Relaxed point defects in Al3Se6As (P31m)

Each is one defect in a periodic cell, named by the atoms that it adds and removes. Nearby atoms may have rearranged, and its site needn't be the most stable one. Unless it was free, the lattice is the bulk crystal's, which may come from another functional.

Zr in place of one Al atom (Al14As5Se30Zr, charge +1), relaxed in r2SCAN+rVV10:
50
Lattice="6.5833 0 -6.928 0 11.4026 0 9.8749 5.7013 6.928" pbc="T T T"
Al 5.546 9.547 -5.791
Zr 8.939 12.344 -4.792
Se 8.685 3.707 -3.987
Se 6.335 1.701 -3.894
Se 5.591 5.627 -3.615
Se 8.772 7.404 -3.508
Se 5.238 9.279 -3.475
As 10.045 5.506 -2.883
Se 8.844 10.717 -2.903
As 3.331 5.681 -2.807
As 6.454 11.049 -2.564
Se 1.217 2.017 -0.301
Se 4.473 3.875 -0.215
Se 1.042 5.979 -0.177
Se 7.729 5.748 -0.073
Se 14.257 5.678 -0.037
Se 10.974 7.64 -0.026
Se 4.37 7.717 -0.012
Se 14.27 9.519 -0.039
Se 7.693 13.363 -0.001
Se 14.264 13.382 0.006
Se 11.006 15.202 -0.013
Se 7.628 9.514 0.135
Se 10.933 11.42 0.087
Se 4.228 11.456 0.157
Se 1.221 9.853 0.477
Al 2.174 4.014 0.596
Al 15.518 7.574 0.745
Al 5.497 5.774 0.924
Al 5.466 13.351 0.932
Al 15.357 11.452 1.004
Al 8.818 3.872 1.06
Al 12.058 5.736 1.053
Al 8.808 7.594 1.099
Al 2.193 7.749 1.104
Al 12.095 9.513 1.09
Al 8.716 11.44 1.13
Al 12.089 13.322 1.108
Al 5.418 9.588 1.154
Se 5.677 5.598 3.234
Se 4.873 13.221 3.237
Se 12.182 5.705 3.359
Se 8.747 7.668 3.406
Se 12.104 9.38 3.392
Se 8.604 11.621 3.448
Se 11.996 13.332 3.415
Se 8.83 15.133 3.368
Se 5.422 9.335 3.469
As 9.922 5.716 4.188
As 6.344 11.392 4.189

Zr in place of one Al atom (Al14As5Se30Zr, charge -1), loosely relaxed in r2SCAN+rVV10:
50
Lattice="6.5833 0 -6.928 0 11.4026 0 9.8749 5.7013 6.928" pbc="T T T"
Al 5.62 1.764 -5.688
Zr 9.048 10.903 -4.832
Se 8.545 8.052 -3.881
Se 5.516 5.539 -3.554
Se 5.062 9.309 -3.617
Se 8.726 4.183 -3.453
Se 5.528 1.726 -3.391
As 6.754 11.044 -3.262
Se 9.387 12.508 -3.122
As 9.855 6.17 -2.851
As 3.254 5.631 -2.754
Se 4.378 7.583 -0.169
Se 7.731 9.411 -0.077
Se 1.035 9.486 -0.112
Se 1.054 5.551 -0.046
Se 7.682 5.679 0.016
Se 14.283 5.672 0.036
Se 10.979 11.284 0.045
Se 4.356 11.46 -0.042
Se 14.244 13.2 -0.038
Se 7.738 13.29 -0.036
Se 11 15.152 0.027
Se 4.396 3.781 0.055
Se 11.02 7.537 0.082
Se 14.29 9.352 0.06
Se 1.263 1.703 0.353
Al 2.097 7.576 0.757
Al 5.48 9.546 0.806
Al 5.446 5.737 1.025
Al 8.745 11.348 1.028
Al 5.54 13.255 1.033
Al 8.805 3.774 1.102
Al 12.124 5.623 1.149
Al 8.806 7.554 1.105
Al 15.316 11.31 1.052
Al 12.091 13.207 1.068
Al 15.396 15.149 1.078
Al 2.209 3.731 1.167
Al 12.132 9.423 1.156
Se 4.982 9.728 3.102
Se 5.535 6.019 3.333
Se 5.82 13.636 3.325
Se 8.76 7.719 3.403
Se 8.706 11.189 3.353
Se 11.893 13.234 3.375
Se 8.682 15.215 3.416
Se 12.134 5.645 3.463
Se 12.013 9.342 3.462
As 6.459 11.483 4.102
As 9.875 5.743 4.22

Zr in place of one Al atom (Al14As5Se30Zr, charge -3), loosely relaxed in r2SCAN+rVV10:
50
Lattice="6.5833 0 -6.928 0 11.4026 0 9.8749 5.7013 6.928" pbc="T T T"
Al 5.538 1.774 -5.774
Al 5.632 9.536 -5.797
Zr 8.71 11.091 -5.226
Se 8.621 8.947 -3.713
Se 5.515 5.628 -3.556
Se 4.887 9.388 -3.64
Se 5.303 1.891 -3.511
Se 8.61 4 -3.401
As 9.689 6.147 -3.428
As 6.57 11.188 -3.407
Se 9.435 12.325 -3.327
As 3.254 5.675 -2.759
Se 1.036 9.226 -0.151
Se 7.665 5.651 -0.022
Se 14.256 5.656 -0.021
Se 11.013 7.529 0.025
Se 7.739 9.441 -0.043
Se 14.274 9.414 0.01
Se 4.435 11.339 0.034
Se 10.988 11.313 -0.025
Se 14.261 13.244 -0.017
Se 7.697 13.267 -0.023
Se 10.989 15.136 0.014
Se 1.1 1.82 0.098
Se 1.103 5.633 0.108
Se 4.414 7.571 0.05
Se 4.348 3.714 0.152
Al 8.801 7.528 1.047
Al 5.553 9.474 1.038
Al 8.788 11.36 1.036
Al 15.333 11.352 1.042
Al 12.12 13.209 1.044
Al 8.781 3.771 1.064
Al 12.114 5.618 1.115
Al 12.117 9.445 1.088
Al 5.498 13.194 1.126
Al 2.112 3.698 1.237
Al 5.457 5.665 1.151
Al 2.263 7.483 1.389
Se 8.955 11.322 3.345
Se 5.502 5.648 3.441
Se 12.099 5.64 3.435
Se 8.718 7.664 3.351
Se 5.579 9.438 3.365
Se 12.021 9.385 3.404
Se 11.889 13.259 3.353
Se 5.877 13.477 3.403
Se 8.694 15.191 3.381
As 9.852 5.725 4.202
As 6.714 11.368 4.188

Zr in place of one Al atom (Al14As5Se30Zr, charge -2, atomic moments summing to 0.6 μB), relaxed in r2SCAN+rVV10:
50
Lattice="6.5833 0 -6.928 0 11.4026 0 9.8749 5.7013 6.928" pbc="T T T"
Al 5.536 1.796 -5.795
Al 5.598 9.486 -5.808
Zr 8.746 11.042 -5.217
Se 8.61 8.921 -3.723
Se 5.556 5.608 -3.555
Se 4.996 9.441 -3.554
As 6.608 11.254 -3.556
Se 5.339 1.895 -3.498
Se 8.683 3.946 -3.433
As 9.691 6.128 -3.446
Se 9.384 12.26 -3.193
As 3.294 5.667 -2.743
Se 1.033 9.244 -0.133
Se 14.252 5.646 0.01
Se 7.666 5.661 -0.045
Se 11.008 7.543 0.001
Se 4.416 7.586 0.038
Se 14.272 9.415 0.012
Se 7.736 9.455 -0.047
Se 10.99 11.324 0.011
Se 7.683 13.277 -0.009
Se 14.254 13.252 0.008
Se 10.98 15.137 0
Se 1.124 1.791 0.126
Se 4.36 3.733 0.114
Se 1.099 5.634 0.076
Se 4.427 11.344 0.052
Al 8.8 7.53 1.033
Al 5.559 9.472 1.048
Al 15.345 11.347 1.048
Al 8.776 11.365 1.043
Al 8.777 3.792 1.054
Al 12.081 5.631 1.097
Al 5.466 5.678 1.134
Al 12.11 9.438 1.1
Al 5.497 13.224 1.098
Al 12.101 13.227 1.068
Al 2.127 3.721 1.195
Al 2.274 7.461 1.369
Se 8.724 7.659 3.342
Se 12.07 5.617 3.42
Se 5.499 5.684 3.427
Se 5.59 9.412 3.379
Se 12.033 9.391 3.418
Se 8.924 11.389 3.357
Se 11.992 13.304 3.387
Se 5.653 13.416 3.425
Se 8.677 15.155 3.367
As 9.82 5.701 4.199
As 6.683 11.357 4.198

Zr in place of one Al atom (Al14As5Se30Zr, atomic moments summing to 0.6 μB), loosely relaxed in r2SCAN+rVV10:
50
Lattice="6.5833 0 -6.928 0 11.4026 0 9.8749 5.7013 6.928" pbc="T T T"
Al 5.562 9.518 -5.781
Zr 8.991 12.487 -4.804
Se 8.643 3.758 -3.954
Se 6.31 1.711 -3.867
Se 5.586 5.636 -3.616
Se 8.804 7.457 -3.513
Se 5.239 9.301 -3.472
As 10.038 5.531 -2.891
Se 8.843 10.772 -2.928
As 3.325 5.697 -2.816
As 6.491 11.056 -2.525
Se 1.21 2.033 -0.316
Se 4.477 3.912 -0.226
Se 1.049 5.954 -0.163
Se 7.738 5.758 -0.065
Se 14.267 5.668 -0.02
Se 10.98 7.638 -0.012
Se 4.367 7.722 -0.001
Se 14.277 9.498 -0.022
Se 7.654 13.369 0.03
Se 14.252 13.362 0.008
Se 10.997 15.199 -0.007
Se 7.628 9.513 0.148
Se 10.924 11.411 0.073
Se 4.228 11.457 0.13
Se 1.183 9.794 0.385
Al 2.196 3.997 0.618
Al 15.539 7.558 0.785
Al 5.5 5.791 0.929
Al 15.358 11.439 1.001
Al 5.38 13.358 0.952
Al 8.8 3.863 1.064
Al 12.067 5.728 1.056
Al 8.808 7.606 1.11
Al 2.173 7.755 1.094
Al 12.1 9.52 1.089
Al 8.705 11.45 1.133
Al 12.079 13.305 1.096
Al 5.396 9.622 1.156
Se 5.681 5.607 3.234
Se 4.935 13.21 3.256
Se 12.191 5.7 3.363
Se 8.76 7.67 3.417
Se 12.109 9.385 3.391
Se 11.971 13.331 3.401
Se 8.828 15.134 3.375
Se 5.44 9.358 3.471
Se 8.66 11.574 3.454
As 9.93 5.714 4.19
As 6.402 11.382 4.235

Zr in place of one Al atom (Al14As5Se30Zr, charge +1), loosely relaxed in HSE06:
50
Lattice="6.5833 0 -6.928 0 11.4026 0 9.8749 5.7013 6.928" pbc="T T T"
Al 5.557 9.538 -5.792
Zr 8.951 12.334 -4.791
Se 8.701 3.693 -3.998
Se 6.383 1.694 -3.913
Se 5.565 5.638 -3.617
Se 8.781 7.389 -3.517
Se 5.248 9.301 -3.481
As 10.028 5.486 -2.9
Se 8.838 10.722 -2.912
As 3.325 5.674 -2.798
As 6.465 11.064 -2.583
Se 1.237 1.986 -0.266
Se 4.474 3.874 -0.203
Se 1.052 5.985 -0.163
Se 7.735 5.745 -0.066
Se 14.269 5.673 -0.02
Se 10.972 7.632 -0.017
Se 4.369 7.721 0
Se 14.268 9.525 -0.033
Se 7.689 13.364 0.021
Se 14.265 13.377 0.004
Se 11.003 15.204 -0.011
Se 7.63 9.522 0.137
Se 10.942 11.422 0.086
Se 4.221 11.464 0.161
Se 1.225 9.873 0.484
Al 2.176 4.01 0.595
Al 15.525 7.577 0.746
Al 5.496 5.776 0.922
Al 5.464 13.348 0.942
Al 15.357 11.456 1.006
Al 8.824 3.876 1.066
Al 12.057 5.731 1.056
Al 8.807 7.594 1.1
Al 2.192 7.764 1.106
Al 12.095 9.512 1.089
Al 8.722 11.442 1.131
Al 12.094 13.324 1.106
Al 5.419 9.599 1.154
Se 5.651 5.588 3.226
Se 4.858 13.213 3.236
Se 12.165 5.703 3.359
Se 8.749 7.657 3.401
Se 12.104 9.394 3.387
Se 8.562 11.625 3.439
Se 12.009 13.311 3.408
Se 8.831 15.142 3.369
Se 5.415 9.343 3.462
As 9.915 5.716 4.165
As 6.313 11.4 4.167

Zr in place of one Al atom (Al14As5Se30Zr, atomic moments summing to 0.6 μB), relaxed in HSE06:
50
Lattice="6.5833 0 -6.928 0 11.4026 0 9.8749 5.7013 6.928" pbc="T T T"
Al 5.577 9.521 -5.778
Zr 8.988 12.479 -4.812
Se 8.669 3.747 -3.956
Se 6.361 1.709 -3.872
Se 5.565 5.652 -3.615
Se 8.813 7.444 -3.521
Se 5.248 9.324 -3.479
Se 8.837 10.76 -2.951
As 10.022 5.516 -2.906
As 3.318 5.687 -2.815
As 6.509 11.071 -2.546
Se 1.228 2.015 -0.291
Se 4.481 3.91 -0.21
Se 1.05 5.949 -0.15
Se 7.737 5.753 -0.056
Se 14.273 5.665 -0.006
Se 10.979 7.632 -0.003
Se 4.369 7.726 0.002
Se 14.282 9.494 -0.014
Se 7.657 13.373 0.047
Se 14.26 13.366 0.011
Se 10.996 15.197 0.001
Se 7.627 9.517 0.142
Se 10.933 11.413 0.075
Se 4.224 11.469 0.144
Se 1.197 9.797 0.388
Al 2.203 3.994 0.625
Al 15.552 7.55 0.795
Al 5.495 5.796 0.931
Al 15.351 11.441 1.005
Al 5.388 13.357 0.962
Al 8.807 3.868 1.071
Al 12.065 5.723 1.059
Al 8.806 7.605 1.107
Al 2.178 7.754 1.093
Al 12.103 9.519 1.089
Al 8.706 11.45 1.125
Al 12.091 13.304 1.099
Al 5.397 9.63 1.151
Se 5.657 5.6 3.229
Se 4.926 13.204 3.262
Se 12.165 5.691 3.361
Se 8.762 7.659 3.409
Se 12.097 9.399 3.388
Se 8.602 11.589 3.439
Se 11.986 13.314 3.4
Se 8.835 15.149 3.376
Se 5.428 9.364 3.458
As 9.92 5.718 4.178
As 6.353 11.399 4.204

Zr in place of one Al atom (Al14As5Se30Zr, charge -1), loosely relaxed in HSE06:
50
Lattice="6.5833 0 -6.928 0 11.4026 0 9.8749 5.7013 6.928" pbc="T T T"
Al 5.633 1.75 -5.675
Zr 9.065 10.921 -4.838
Se 8.568 8.051 -3.877
Se 5.494 5.551 -3.563
Se 5.07 9.331 -3.633
Se 8.709 4.207 -3.457
Se 5.541 1.675 -3.383
As 6.776 11.023 -3.28
Se 9.397 12.512 -3.131
As 9.839 6.183 -2.861
As 3.249 5.634 -2.764
Se 4.377 7.59 -0.159
Se 7.729 9.413 -0.061
Se 1.056 9.506 -0.065
Se 1.059 5.544 -0.037
Se 7.687 5.68 0.021
Se 14.294 5.676 0.034
Se 10.985 11.285 0.047
Se 4.332 11.467 -0.027
Se 14.247 13.198 -0.047
Se 7.732 13.289 -0.036
Se 4.388 3.78 0.06
Se 11.019 7.539 0.083
Se 14.308 9.339 0.072
Se 11.002 15.153 0.052
Se 1.283 1.674 0.39
Al 2.102 7.571 0.77
Al 5.476 9.559 0.808
Al 5.442 5.737 1.015
Al 8.746 11.351 1.024
Al 5.535 13.248 1.034
Al 8.801 3.773 1.103
Al 12.132 5.628 1.148
Al 8.811 7.552 1.107
Al 15.312 11.311 1.05
Al 12.104 13.203 1.068
Al 15.394 15.144 1.07
Al 2.207 3.724 1.176
Al 12.141 9.427 1.151
Se 4.974 9.747 3.096
Se 5.503 6.028 3.315
Se 8.665 11.165 3.337
Se 5.821 13.63 3.314
Se 8.763 7.696 3.401
Se 11.901 13.224 3.368
Se 8.684 15.227 3.413
Se 12.122 5.667 3.458
Se 12.017 9.358 3.45
As 6.429 11.478 4.076
As 9.872 5.735 4.208

Zr in place of one Al atom (Al14As5Se30Zr, charge -2, atomic moments summing to 0.6 μB), loosely relaxed in HSE06:
50
Lattice="6.5833 0 -6.928 0 11.4026 0 9.8749 5.7013 6.928" pbc="T T T"
Al 5.539 1.793 -5.791
Al 5.595 9.475 -5.81
Zr 8.754 11.039 -5.225
Se 8.605 8.924 -3.742
Se 5.527 5.605 -3.555
Se 5.016 9.474 -3.56
As 6.626 11.266 -3.595
Se 5.343 1.873 -3.498
As 9.708 6.108 -3.465
Se 8.72 3.935 -3.435
Se 9.313 12.266 -3.19
As 3.282 5.669 -2.753
Se 1.032 9.243 -0.106
Se 14.264 5.642 0.018
Se 7.665 5.661 -0.04
Se 11.011 7.546 0.01
Se 4.408 7.59 0.043
Se 14.278 9.408 0.018
Se 7.732 9.458 -0.049
Se 10.993 11.33 0.017
Se 7.679 13.276 0.001
Se 14.26 13.251 0.015
Se 10.987 15.14 0.019
Se 4.36 3.734 0.112
Se 1.096 5.64 0.098
Se 4.419 11.344 0.075
Se 1.13 1.785 0.16
Al 8.799 7.532 1.024
Al 8.772 11.363 1.042
Al 8.778 3.795 1.051
Al 12.091 5.636 1.097
Al 5.457 5.681 1.126
Al 12.116 9.446 1.099
Al 5.56 9.47 1.051
Al 15.336 11.34 1.056
Al 5.495 13.229 1.108
Al 12.109 13.226 1.074
Al 2.137 3.725 1.202
Al 2.285 7.448 1.38
Se 8.721 7.641 3.327
Se 8.907 11.389 3.348
Se 12.059 5.631 3.412
Se 5.491 5.674 3.409
Se 5.61 9.421 3.375
Se 12.037 9.406 3.411
Se 12.004 13.302 3.384
Se 5.635 13.392 3.428
Se 8.685 15.166 3.359
As 9.815 5.7 4.179
As 6.677 11.369 4.185

Zr in place of one Al atom (Al14As5Se30Zr, charge -3), loosely relaxed in HSE06:
50
Lattice="6.5833 0 -6.928 0 11.4026 0 9.8749 5.7013 6.928" pbc="T T T"
Al 5.536 1.768 -5.76
Al 5.625 9.524 -5.806
Zr 8.71 11.1 -5.213
Se 8.638 8.962 -3.722
Se 4.887 9.431 -3.659
Se 5.489 5.617 -3.563
Se 5.284 1.854 -3.503
Se 8.633 3.992 -3.398
As 9.696 6.125 -3.446
As 6.571 11.192 -3.417
Se 9.435 12.353 -3.335
As 3.243 5.675 -2.772
Se 1.041 9.231 -0.112
Se 7.66 5.651 -0.014
Se 14.27 5.655 -0.02
Se 11.014 7.529 0.031
Se 7.729 9.44 -0.047
Se 14.281 9.402 0.016
Se 10.997 11.317 -0.025
Se 14.268 13.244 -0.014
Se 7.69 13.261 -0.019
Se 10.993 15.142 0.035
Se 1.101 1.81 0.135
Se 1.105 5.639 0.134
Se 4.402 7.574 0.062
Se 4.414 11.337 0.06
Se 4.342 3.717 0.157
Al 8.798 7.529 1.04
Al 5.547 9.475 1.043
Al 15.325 11.345 1.043
Al 8.786 11.354 1.024
Al 12.127 13.208 1.045
Al 8.777 3.77 1.058
Al 12.129 5.623 1.111
Al 5.444 5.667 1.149
Al 12.122 9.45 1.083
Al 5.49 13.193 1.125
Al 2.115 3.698 1.248
Al 2.269 7.481 1.405
Se 8.715 7.647 3.341
Se 8.959 11.313 3.326
Se 11.899 13.255 3.347
Se 5.482 5.64 3.43
Se 12.083 5.662 3.426
Se 5.61 9.45 3.365
Se 12.019 9.402 3.394
Se 5.894 13.467 3.393
Se 8.697 15.193 3.371
As 9.843 5.718 4.178
As 6.733 11.374 4.167
